Relaxed crystal structures

TlTaBr3Cl3 (R3m), relaxed in r2SCAN+rVV10:
{"group": "R3m", "cell": {"a": 7.163, "c": 17.258}, "sites": [["Tl", "3a", 0, 0, 0], ["Ta", "3a", 0, 0, 0.2533], ["Br", "9b", 0.169, 0.831, 0.8339], ["Cl", "9b", 0.1562, 0.8438, 0.33]]}

AlTaBr8 (Cmcm), relaxed in r2SCAN+rVV10:
{"group": "Cmcm", "cell": {"a": 8.221, "b": 17.986, "c": 8.594}, "sites": [["Al", "4c", 0, 0.1852, 0.25], ["Ta", "4c", 0, 0.3903, 0.25], ["Br", "8f", 0, 0.1169, 0.0293], ["Br", "8f", 0, 0.3695, 0.5333], ["Br", "8g", 0.2186, 0.2713, 0.25], ["Br", "8g", 0.2237, 0.4753, 0.25]]}
